Relaxed surfaces of ZrPd2Be3 (P6/mmm)

Miller indices refer to the conventional cell with roughly a = 4.8 Å, c = 3.9 Å. A slab's termination, or an adsorbate's site, needn't be the most stable one. Unless it was free, the lattice is the bulk crystal's, which may come from another functional.

A (10-10) slab (12 Be, 8 Pd and 4 Zr atoms), relaxed in r2SCAN+rVV10 with the first 9 atoms held:
24
Lattice="3.8311 0 0 0 4.8661 0 0 0 30.452" pbc="T T F"
Pd 0 0 13.119
Be 1.916 1.217 13.821
Be 1.916 3.65 13.821
Pd 0 2.433 14.524
Zr 0 0 15.928
Be 1.916 2.433 15.928
Pd 0 2.433 17.333
Be 1.916 1.217 18.035
Be 1.916 3.65 18.035
Zr 0 0 7.645
Be 1.916 2.433 7.649
Pd 0 2.433 8.799
Be 1.916 1.252 9.705
Be 1.916 3.614 9.705
Pd 0 0 10.3
Be 1.916 0 11.706
Zr 0 2.433 11.696
Pd 0 0 18.722
Be 1.916 0 20.126
Zr 0 2.433 20.153
Pd 0 0 21.576
Be 1.916 1.285 22.05
Be 1.916 3.581 22.05
Pd 0 2.433 22.86

A (11-21) slab (30 Be, 20 Pd and 10 Zr atoms), relaxed in r2SCAN+rVV10:
60
Lattice="8.4283 0 0 0 9.0768 0 0 0 25.2693" pbc="T T F"
Be 0 8.84 7.898
Pd 2.827 2.655 8.53
Pd 5.601 2.655 8.53
Pd 1.398 7.122 8.524
Pd 7.03 7.122 8.524
Be 1.987 0.447 8.693
Be 6.442 0.447 8.693
Zr 0 2.368 8.745
Be 2.181 4.933 8.728
Be 6.248 4.933 8.728
Zr 4.214 6.808 8.785
Be 4.214 1.028 9.576
Be 0 5.614 9.615
Zr 4.214 4.001 10.524
Zr 0 8.53 10.548
Pd 2.835 8.454 10.545
Pd 5.594 8.454 10.545
Be 2.142 1.69 10.573
Be 6.286 1.69 10.573
Pd 1.364 3.924 10.588
Pd 7.065 3.924 10.588
Be 2.138 6.198 10.608
Be 6.29 6.198 10.608
Be 0 2.249 11.596
Be 4.214 6.77 11.585
Pd 1.42 0.692 12.612
Zr 4.214 0.651 12.618
Pd 7.009 0.692 12.612
Be 2.107 2.948 12.635
Be 6.321 2.948 12.635
Be 2.107 7.487 12.635
Be 6.321 7.487 12.635
Zr 0 5.246 12.652
Pd 2.794 5.204 12.658
Pd 5.634 5.204 12.658
Be 4.214 3.648 13.673
Be 0 8.204 13.684
Zr 0 1.896 14.745
Pd 2.851 1.972 14.682
Pd 5.578 1.972 14.682
Be 2.072 4.206 14.696
Be 6.356 4.206 14.696
Zr 4.214 6.443 14.722
Pd 1.38 6.519 14.724
Pd 7.049 6.519 14.724
Be 2.076 8.775 14.661
Be 6.352 8.775 14.661
Be 4.214 0.283 15.654
Be 0 4.868 15.693
Be 2.033 0.963 16.542
Be 6.395 0.963 16.542
Zr 4.214 3.528 16.524
Zr 0 8.165 16.484
Be 2.227 5.449 16.577
Be 6.201 5.449 16.577
Pd 1.387 3.242 16.74
Pd 7.041 3.242 16.74
Pd 2.816 7.852 16.746
Pd 5.612 7.852 16.746
Be 4.214 6.133 17.371

A (10-11) slab (15 Be, 10 Pd and 5 Zr atoms), relaxed in r2SCAN+rVV10 with the first 11 atoms held:
30
Lattice="4.8661 0 0 2.4331 5.6953 0 0 0 28.2289" pbc="T T F"
Be 2.433 3.866 11.752
Pd 4.866 0.498 12.225
Be 1.217 2.307 13.17
Be 3.65 2.307 13.17
Zr 4.866 5.154 13.17
Pd 2.433 4.115 14.114
Be 4.866 0.747 14.587
Pd 4.866 3.075 15.059
Zr 2.433 2.036 16.004
Be 3.65 4.884 16.004
Be 6.083 4.884 16.004
Be 3.755 2.741 7.762
Be 5.978 2.741 7.762
Zr 4.866 0.24 7.853
Pd 4.866 4.699 8.357
Be 2.433 1.308 8.898
Pd 2.433 3.674 9.379
Zr 4.866 2.52 10.275
Be 3.674 5.462 10.319
Be 6.059 5.462 10.319
Pd 2.433 1.573 11.305
Pd 4.866 0.983 16.98
Be 4.866 3.315 17.415
Pd 4.866 5.654 17.895
Zr 2.433 4.458 18.688
Be 1.265 1.861 18.76
Be 3.601 1.861 18.76
Pd 4.866 3.604 19.79
Be 2.433 0.255 20.081
Pd 2.433 2.375 20.642

A (20-21) slab (36 Be, 24 Pd and 12 Zr atoms), relaxed in r2SCAN+rVV10:
72
Lattice="4.8661 0 0 0 17.4892 0 0 0 26.0776" pbc="T T F"
Zr 0 0.484 7.879
Pd 0 12.78 8.137
Pd 2.433 4.014 8.155
Be 2.433 1.693 8.586
Be 0 10.361 8.597
Be 1.267 14.777 8.6
Be 3.599 14.777 8.6
Pd 2.433 16.851 8.646
Be 1.174 5.916 8.655
Be 3.692 5.916 8.655
Pd 0 8.081 8.731
Zr 0 3.331 9.403
Zr 2.433 12.417 9.48
Pd 2.433 7.385 9.912
Pd 0 16.208 9.934
Be 1.228 0.704 10.294
Be 3.639 0.704 10.294
Be 2.433 5 10.275
Be 0 13.807 10.259
Be 1.157 9.305 10.351
Be 3.709 9.305 10.351
Pd 0 11.395 10.537
Pd 2.433 2.709 10.716
Zr 0 6.675 11.149
Zr 2.433 15.409 11.139
Pd 2.433 10.752 11.734
Pd 0 2.009 11.886
Be 1.177 4.06 12.106
Be 3.689 4.06 12.106
Be 2.433 8.39 12.094
Be 1.242 12.811 12.067
Be 3.624 12.811 12.067
Be 0 17.137 12.141
Pd 2.433 6.035 12.423
Pd 0 14.802 12.42
Zr 0 10.12 13.012
Zr 2.433 1.277 13.065
Pd 0 5.362 13.654
Pd 2.433 14.084 13.657
Be 2.433 11.749 13.936
Be 0 3.007 13.984
Be 1.256 7.336 13.972
Be 3.61 7.336 13.972
Be 1.191 16.075 14.01
Be 3.675 16.075 14.01
Pd 2.433 9.387 14.191
Pd 0 0.644 14.343
Zr 2.433 4.722 14.929
Zr 0 13.477 14.938
Pd 0 8.688 15.361
Pd 2.433 0.002 15.541
Be 1.276 2.092 15.726
Be 3.59 2.092 15.726
Be 0 6.397 15.803
Be 1.206 10.692 15.784
Be 3.661 10.692 15.784
Be 2.433 15.079 15.819
Pd 2.433 12.678 16.144
Pd 0 4.012 16.166
Zr 0 16.469 16.597
Zr 2.433 8.066 16.674
Pd 2.433 3.316 17.346
Be 1.259 5.481 17.423
Be 3.607 5.481 17.423
Pd 0 12.035 17.431
Be 2.433 1.036 17.48
Be 0 9.704 17.492
Be 1.166 14.109 17.478
Be 3.7 14.109 17.478
Pd 0 7.383 17.923
Pd 2.433 16.105 17.941
Zr 2.433 10.913 18.199

A (11-20) slab (15 Be, 10 Pd and 5 Zr atoms), relaxed in r2SCAN+rVV10 with the first 12 atoms held:
30
Lattice="3.8311 0 0 0 8.4283 0 0 0 25.9487" pbc="T T F"
Be 1.916 0 11.15
Pd 0 1.405 11.15
Zr 0 4.214 11.15
Pd 0 7.024 11.15
Be 1.916 2.107 12.366
Be 1.916 6.321 12.366
Zr 0 0 13.583
Pd 0 2.809 13.583
Be 1.916 4.214 13.583
Pd 0 5.619 13.583
Be 1.916 2.107 14.799
Be 1.916 6.321 14.799
Be 1.916 1.897 7.826
Be 1.916 6.532 7.826
Pd 0 2.81 8.653
Pd 0 5.618 8.653
Zr 0 0 8.774
Be 1.916 4.214 8.777
Be 1.916 2.168 10.012
Be 1.916 6.26 10.012
Pd 0 1.408 15.997
Zr 0 4.214 16.034
Pd 0 7.02 15.997
Be 1.916 0 16.117
Be 1.916 2.066 17.309
Be 1.916 6.363 17.309
Zr 0 0 18.295
Be 1.916 4.214 18.273
Pd 0 2.819 18.448
Pd 0 5.61 18.448

A (0001) slab (12 Be, 8 Pd and 4 Zr atoms), relaxed in r2SCAN+rVV10 with the first 12 atoms held:
24
Lattice="4.8661 0 0 -2.4331 4.2142 0 0 0 28.4088" pbc="T T F"
Be 2.433 0 11.331
Be -1.217 2.107 11.331
Be 1.217 2.107 11.331
Zr 0 0 13.247
Pd 2.433 1.405 13.247
Pd 0 2.809 13.247
Be 2.433 0 15.162
Be -1.217 2.107 15.162
Be 1.217 2.107 15.162
Zr 0 0 17.078
Pd 2.433 1.405 17.078
Pd 0 2.809 17.078
Be 2.433 0 7.572
Be -1.217 2.107 7.572
Be 1.217 2.107 7.572
Zr 0 0 9.432
Pd 2.433 1.405 9.388
Pd 0 2.809 9.388
Be 2.433 0 18.982
Be -1.217 2.107 18.982
Be 1.217 2.107 18.982
Zr 0 0 20.412
Pd 2.433 1.405 20.859
Pd 0 2.809 20.859

A (21-32) slab (54 Be, 36 Pd and 18 Zr atoms), relaxed in r2SCAN+rVV10:
108
Lattice="6.1932 0 0 2.907 20.7153 0 0 0 26.0225" pbc="T T F"
Be 3.134 0.043 7.842
Zr 5.872 0.183 7.879
Pd 1.893 2.027 7.926
Pd 3.257 12.506 7.956
Be 5.96 2.883 8.333
Pd 3.829 3.978 8.313
Be 7.512 13.457 8.27
Pd 5.327 14.397 8.313
Be 5.081 18.497 8.408
Be 3.617 8.065 8.461
Be 2.78 6.013 8.89
Be 4.212 16.471 8.862
Zr 5.533 6.162 8.995
Zr 6.987 16.577 8.97
Pd 1.431 8.063 9.114
Pd 2.856 18.429 9.06
Be 6.928 19.434 9.335
Be 1.72 3.853 9.421
Be 5.437 8.913 9.428
Be 3.23 14.279 9.392
Pd 3.353 10.102 9.458
Pd 4.702 20.444 9.575
Zr 3.877 1.71 9.886
Be 0.691 1.74 9.976
Be 2.33 12.18 10.011
Zr 5.139 12.274 10.094
Pd 7.226 14.13 10.349
Pd 5.75 3.79 10.396
Be 7.457 9.895 10.539
Be 3.597 4.728 10.559
Be 5.057 15.163 10.556
Be 8.758 20.323 10.561
Pd 1.445 5.766 10.758
Pd 2.873 16.168 10.762
Zr 3.41 7.759 11.121
Zr 4.875 18.105 11.109
Be 7.863 18.182 11.137
Be 6.455 7.772 11.172
Pd 5.302 9.847 11.539
Pd 6.661 20.216 11.611
Be 3.171 10.842 11.733
Be 1.637 0.466 11.837
Be 5.482 5.682 11.808
Be 6.909 16.058 11.762
Pd 7.207 11.815 11.926
Pd 5.722 1.492 12.039
Zr 2.983 13.819 12.345
Zr 1.43 3.516 12.442
Be 4.547 3.499 12.439
Be 6.002 13.862 12.374
Pd 3.363 5.493 12.809
Pd 4.799 15.874 12.812
Be 1.224 6.526 13.011
Be 5.051 11.738 12.956
Be 2.678 16.884 13.011
Be 3.591 1.314 13.066
Pd 5.279 7.559 13.213
Pd 6.75 17.894 13.211
Zr 7.212 9.536 13.581
Be 4.095 9.553 13.584
Be 5.547 19.905 13.649
Zr 8.566 19.948 13.677
Pd 2.92 11.56 13.983
Pd 1.435 1.237 14.096
Be 3.16 7.37 14.214
Be 7.005 12.586 14.185
Be 5.471 2.21 14.29
Be 4.64 17.709 14.26
Pd 4.888 13.552 14.412
Pd 3.34 3.205 14.484
Be 2.187 5.28 14.85
Zr 5.232 5.293 14.902
Be 3.686 15.585 14.885
Zr 6.674 15.663 14.914
Pd 7.197 7.286 15.265
Pd 2.482 17.6 15.26
Be 1.185 3.157 15.484
Be 5.045 8.324 15.464
Be 2.791 13.444 15.462
Be 6.491 18.605 15.466
Pd 2.892 9.262 15.627
Pd 4.323 19.637 15.673
Zr 3.503 0.778 15.929
Be 6.312 0.872 16.011
Be 1.758 11.312 16.046
Zr 4.765 11.342 16.136
Pd 6.846 13.323 16.448
Pd 5.289 2.95 16.565
Be 3.205 4.139 16.594
Be 6.922 9.199 16.602
Be 8.319 19.488 16.63
Be 4.621 14.333 16.688
Pd 1.018 4.989 16.908
Zr 3.109 6.89 17.027
Pd 2.5 15.338 16.963
Be 5.862 7.039 17.133
Zr 4.562 17.191 17.052
Be 7.337 17.297 17.161
Be 5.025 4.988 17.562
Be 6.468 15.27 17.614
Pd 4.813 9.074 17.709
Be 2.682 10.169 17.69
Pd 6.222 19.37 17.709
Be 4.037 20.31 17.753
Pd 5.385 0.546 18.066
Pd 6.749 11.025 18.096
Zr 2.77 12.869 18.144
Be 5.508 13.009 18.181

A (30-31) slab (48 Be, 32 Pd and 16 Zr atoms), relaxed in r2SCAN+rVV10:
96
Lattice="4.8661 0 0 0 24.483 0 0 0 25.5509" pbc="T T F"
Be 2.433 1.614 7.776
Pd 2.433 7.717 8.198
Pd 0 11.722 8.225
Pd 0 19.84 8.238
Pd 2.433 23.929 8.172
Zr 0 4.114 8.37
Be 1.158 9.665 8.412
Be 3.708 9.665 8.412
Be 1.256 21.789 8.43
Be 3.61 21.789 8.43
Zr 2.433 16.341 8.455
Be 2.433 5.475 8.947
Be 0 17.625 9.01
Pd 2.433 3.138 9.257
Pd 0 15.315 9.388
Pd 0 23.457 9.428
Zr 0 7.192 9.516
Pd 2.433 11.297 9.462
Be 1.283 0.955 9.605
Be 3.583 0.955 9.605
Be 1.16 13.266 9.562
Be 3.707 13.266 9.562
Zr 2.433 19.362 9.579
Be 2.433 8.962 10.151
Be 0 21.15 10.18
Pd 0 2.641 10.642
Pd 2.433 14.858 10.735
Be 1.202 4.716 10.758
Be 3.664 4.716 10.758
Zr 0 10.785 10.766
Be 1.233 16.913 10.817
Be 3.633 16.913 10.817
Zr 2.433 22.97 10.765
Pd 2.433 6.758 10.912
Pd 0 18.949 10.977
Be 0 0.341 11.423
Be 2.433 12.596 11.456
Zr 2.433 2.232 12.027
Be 1.186 8.306 12.106
Be 3.68 8.306 12.106
Pd 2.433 10.309 12.113
Zr 0 14.436 12.106
Be 1.256 20.524 12.125
Be 3.61 20.524 12.125
Pd 0 22.538 12.117
Pd 0 6.254 12.159
Pd 2.433 18.449 12.236
Be 0 3.963 12.722
Be 2.433 16.168 12.829
Pd 0 1.682 13.315
Zr 2.433 5.695 13.445
Pd 0 9.822 13.438
Be 1.247 11.825 13.445
Be 3.619 11.825 13.445
Pd 2.433 13.876 13.391
Pd 2.433 22.076 13.434
Be 1.177 24.089 13.426
Be 3.689 24.089 13.426
Zr 0 17.898 13.524
Be 0 7.535 14.095
Be 2.433 19.79 14.128
Pd 2.433 1.182 14.574
Pd 0 13.373 14.639
Be 1.2 3.218 14.734
Be 3.666 3.218 14.734
Pd 0 5.273 14.816
Zr 2.433 9.346 14.785
Be 1.231 15.415 14.793
Be 3.635 15.415 14.793
Zr 0 21.644 14.786
Pd 2.433 17.49 14.909
Be 0 11.168 15.4
Be 2.433 23.464 15.371
Be 1.15 19.176 15.946
Be 3.716 19.176 15.946
Zr 0 0.769 15.972
Be 1.273 6.865 15.989
Be 3.593 6.865 15.989
Zr 2.433 12.939 16.035
Pd 0 8.833 16.089
Pd 2.433 21.157 16.123
Pd 2.433 4.816 16.162
Pd 0 16.993 16.294
Be 2.433 2.506 16.541
Be 0 14.656 16.604
Zr 0 3.79 17.096
Be 1.275 10.466 17.139
Be 3.591 10.466 17.139
Be 1.177 22.824 17.121
Be 3.689 22.824 17.121
Zr 2.433 16.017 17.181
Pd 2.433 0.291 17.313
Pd 2.433 8.408 17.326
Pd 0 12.414 17.353
Pd 0 20.684 17.379
Be 0 18.517 17.775

A (11-22) slab (42 Be, 28 Pd and 14 Zr atoms), relaxed in r2SCAN+rVV10 with the first 32 atoms held:
84
Lattice="6.1932 0 0 0 16.8567 0 0 0 25.5355" pbc="T T F"
Pd 0.458 1.405 11.263
Zr 0.458 4.214 11.263
Be 3.555 4.214 11.263
Pd 0.458 7.024 11.263
Pd 0.458 9.833 11.263
Zr 0.458 12.643 11.263
Be 3.555 12.643 11.263
Pd 0.458 15.452 11.263
Be 2.599 2.107 12.015
Be 2.599 6.321 12.015
Be 2.599 10.535 12.015
Be 2.599 14.75 12.015
Be 1.643 0 12.768
Zr 4.74 0 12.768
Pd 4.74 2.809 12.768
Pd 4.74 5.619 12.768
Be 1.643 8.428 12.768
Zr 4.74 8.428 12.768
Pd 4.74 11.238 12.768
Pd 4.74 14.047 12.768
Be 0.687 2.107 13.52
Be 0.687 6.321 13.52
Be 0.687 10.535 13.52
Be 0.687 14.75 13.52
Pd 2.828 1.405 14.273
Zr 2.828 4.214 14.273
Be 5.925 4.214 14.273
Pd 2.828 7.024 14.273
Pd 2.828 9.833 14.273
Zr 2.828 12.643 14.273
Be 5.925 12.643 14.273
Pd 2.828 15.452 14.273
Be 2.304 11.496 7.523
Be 2.303 13.791 7.533
Pd 4.415 1.363 8.313
Pd 4.409 7.066 8.321
Pd 4.281 9.868 8.268
Pd 4.283 15.412 8.264
Be 0.87 12.64 8.55
Zr 4.506 12.637 8.536
Be 1.005 4.216 8.572
Zr 4.469 4.213 8.631
Be 0.161 2.222 9.147
Be 0.156 6.204 9.143
Be 0.161 10.629 9.082
Be 0.165 14.649 9.087
Pd 2.381 2.781 9.685
Pd 2.38 5.645 9.678
Pd 2.357 11.204 9.744
Be 5.458 8.447 9.822
Pd 2.359 14.08 9.751
Be 5.477 16.837 9.805
Zr 2.575 8.433 9.993
Zr 2.605 16.848 10.008
Be 4.517 2.099 10.533
Be 4.506 6.347 10.547
Be 4.497 10.504 10.537
Be 4.515 14.751 10.518
Be 4.913 2.245 15.002
Be 4.974 6.325 14.991
Be 4.973 10.532 14.998
Be 4.911 14.612 15.008
Zr 0.465 16.854 15.346
Zr 0.711 8.43 15.515
Be 4.044 8.428 15.686
Pd 0.925 11.21 15.848
Pd 0.911 2.8 15.879
Pd 0.925 5.647 15.85
Pd 0.911 14.056 15.879
Be 3.277 0 16.322
Be 3.157 2.33 16.404
Be 3.136 6.218 16.411
Be 3.14 10.636 16.41
Be 3.157 14.525 16.403
Zr 5.025 4.204 16.916
Zr 5.025 12.651 16.911
Be 2.272 4.238 17.004
Be 2.272 12.616 17.002
Pd 5.108 1.383 17.175
Pd 5.086 7.051 17.212
Pd 5.092 9.802 17.217
Pd 5.109 15.475 17.176
Be 1.511 1.148 17.371
Be 1.515 15.705 17.37

A (21-31) slab (42 Be, 28 Pd and 14 Zr atoms), relaxed in r2SCAN+rVV10:
84
Lattice="9.0768 0 0 -3.8593 11.7699 0 0 0 25.2953" pbc="T T F"
Pd 5.85 5.491 7.835
Pd 3.926 11.391 7.813
Be 5.472 9.689 7.853
Be 0.898 0.087 8.485
Be 5.547 0.271 8.499
Zr 4.957 2.907 8.493
Be 3.611 6.113 8.451
Zr 2.973 8.798 8.472
Be -1.049 6.001 8.569
Pd 3.238 0.611 8.718
Pd 1.279 6.472 8.722
Be 1.463 2.202 9.152
Pd -0.034 4.011 9.151
Be -0.47 8.085 9.19
Pd -1.851 9.912 9.205
Zr 5.729 7.508 9.641
Zr 7.746 1.567 9.743
Be 6.787 4.537 9.738
Be 2.176 4.553 9.715
Be 4.866 10.433 9.792
Be 0.33 10.48 9.763
Pd 4.484 4.987 10.215
Pd 2.58 10.881 10.237
Be 4.852 0.906 10.503
Be 2.924 6.8 10.45
Pd 3.214 2.623 10.619
Pd 1.283 8.495 10.656
Zr 1.917 0.169 11.139
Be 5.551 3.027 11.135
Be 3.624 8.93 11.144
Be 0.941 3.15 11.153
Zr 0.015 6.02 11.167
Be -0.941 9.055 11.227
Pd 7.763 3.585 11.69
Pd 5.878 9.462 11.707
Be 6.139 5.294 11.891
Be 4.238 11.193 11.937
Pd 6.493 1.143 12.216
Pd 4.571 7.031 12.178
Be -0.34 1.659 12.648
Be 4.199 1.659 12.648
Zr 3.195 4.617 12.617
Be -2.269 7.544 12.648
Be 2.269 7.544 12.648
Zr 1.343 10.472 12.679
Pd 1.905 2.176 13.079
Pd -0.032 8.057 13.117
Be 0.3 3.896 13.359
Be -1.601 9.795 13.405
Pd -1.34 5.626 13.588
Pd -3.225 11.504 13.606
Be 7.457 0.169 14.142
Be 5.479 6.034 14.069
Zr 4.523 9.069 14.128
Be 2.846 0.292 14.16
Zr 6.481 3.15 14.156
Be 0.915 6.159 14.152
Pd 3.255 6.594 14.639
Pd 5.184 0.696 14.676
Be 3.546 2.412 14.792
Be 1.614 8.289 14.845
Pd 1.959 4.208 15.058
Pd 0.054 10.102 15.081
Be 4.209 4.608 15.533
Be -0.327 4.655 15.503
Zr 0.652 1.752 15.552
Be 2.363 10.536 15.581
Be -2.248 10.551 15.558
Zr -1.191 7.58 15.654
Be 6.935 1.117 16.144
Pd 6.389 5.177 16.09
Be 5.008 7.004 16.105
Pd 4.572 11.078 16.145
Pd 5.16 2.708 16.577
Pd 3.26 8.616 16.573
Be 5.587 9.088 16.726
Zr 3.441 0.411 16.803
Be 2.851 3.048 16.797
Be 7.5 3.232 16.81
Zr 1.565 6.291 16.823
Be 0.927 8.975 16.844
Be -0.934 5.4 17.442
Pd 0.612 3.697 17.483
Pd -1.312 9.598 17.461

A (21-30) slab (21 Be, 14 Pd and 7 Zr atoms), relaxed in r2SCAN+rVV10 with the first 15 atoms held:
42
Lattice="3.8311 0 0 0 12.8745 0 0 0 26.4151" pbc="T T F"
Pd 0 3.678 11.217
Zr 0 0.92 11.747
Be 1.916 7.357 11.747
Pd 0 11.035 12.278
Be 1.916 3.219 12.544
Be 1.916 9.656 12.544
Pd 0 8.276 12.809
Zr 0 5.518 13.34
Be 1.916 11.955 13.34
Pd 0 2.759 13.871
Be 1.916 1.379 14.137
Be 1.916 7.817 14.137
Pd 0 0 14.402
Be 1.916 3.678 14.933
Zr 0 10.116 14.933
Pd 0 10.02 7.6
Pd 0 7.292 8.029
Be 1.916 8.679 8.004
Zr 0 4.612 8.697
Be 1.916 10.875 8.731
Pd 0 1.842 9.093
Be 1.916 6.744 9.285
Be 1.916 0.488 9.494
Pd 0 11.977 9.569
Be 1.916 2.771 10.084
Zr 0 9.168 10.137
Pd 0 6.44 10.722
Be 1.916 5.027 10.826
Be 1.916 11.548 10.969
Pd 0 7.322 15.439
Be 1.916 5.941 15.682
Be 1.916 12.304 15.669
Pd 0 4.571 16.135
Be 1.916 8.286 16.406
Zr 0 1.841 16.495
Be 1.916 3.866 17.127
Pd 0 11.968 17.122
Be 1.916 10.537 17.267
Pd 0 9.2 17.607
Be 1.916 0.142 17.756
Zr 0 6.472 17.98
Be 1.916 8.429 18.574

A (10-12) slab (36 Be, 24 Pd and 12 Zr atoms), relaxed in r2SCAN+rVV10:
72
Lattice="9.2582 0 0 0 9.7322 0 0 0 25.4631" pbc="T T F"
Be 4.52 0 7.769
Zr 0.125 0 7.955
Pd 8.075 2.478 8.142
Pd 8.075 7.255 8.142
Be 2.533 1.096 8.501
Be 2.533 8.636 8.501
Pd 6.653 0 8.573
Be 2.589 3.649 8.583
Be 2.589 6.083 8.583
Pd 6.828 4.866 8.722
Be 0.798 2.263 9.277
Be 0.798 7.469 9.277
Zr 5.588 2.413 9.504
Zr 5.588 7.319 9.504
Pd 4.153 4.866 9.661
Pd 4.154 0 9.91
Be 8.169 1.187 10.108
Be 8.169 8.545 10.108
Be 8.124 3.596 10.153
Be 8.124 6.136 10.153
Pd 2.9 2.427 10.425
Pd 2.9 7.306 10.425
Zr 1.442 0 10.787
Be 6.305 0 10.959
Be 6.214 4.866 10.977
Zr 1.684 4.866 11.155
Pd 0.342 2.455 11.595
Pd 0.342 7.277 11.595
Be 4.409 1.286 11.848
Be 4.337 3.707 11.816
Be 4.337 6.025 11.816
Be 4.409 8.446 11.848
Pd 8.282 4.866 12.096
Pd 8.318 0 12.205
Be 2.378 2.505 12.732
Zr 7.007 2.452 12.732
Be 2.378 7.228 12.732
Zr 7.007 7.28 12.732
Pd 5.697 0 13.259
Pd 5.732 4.866 13.367
Be 0.347 1.286 13.615
Be 0.419 3.707 13.647
Be 0.419 6.025 13.647
Be 0.347 8.446 13.615
Pd 4.414 2.455 13.868
Pd 4.414 7.277 13.868
Zr 3.072 4.866 14.308
Be 7.709 0 14.504
Be 7.8 4.866 14.486
Zr 3.314 0 14.676
Pd 1.856 2.427 15.038
Pd 1.856 7.306 15.038
Be 5.89 3.596 15.31
Be 5.89 6.136 15.31
Be 5.846 1.187 15.355
Be 5.846 8.545 15.355
Pd 0.602 0 15.553
Pd 0.603 4.866 15.803
Zr 8.426 2.413 15.959
Zr 8.426 7.319 15.959
Be 3.958 2.263 16.186
Be 3.958 7.469 16.186
Pd 7.186 4.866 16.741
Pd 7.361 0 16.89
Be 2.167 3.649 16.88
Be 2.167 6.083 16.88
Be 2.223 1.096 16.962
Be 2.223 8.636 16.962
Pd 5.939 2.478 17.321
Pd 5.939 7.255 17.321
Zr 4.631 0 17.508
Be 0.236 0 17.694
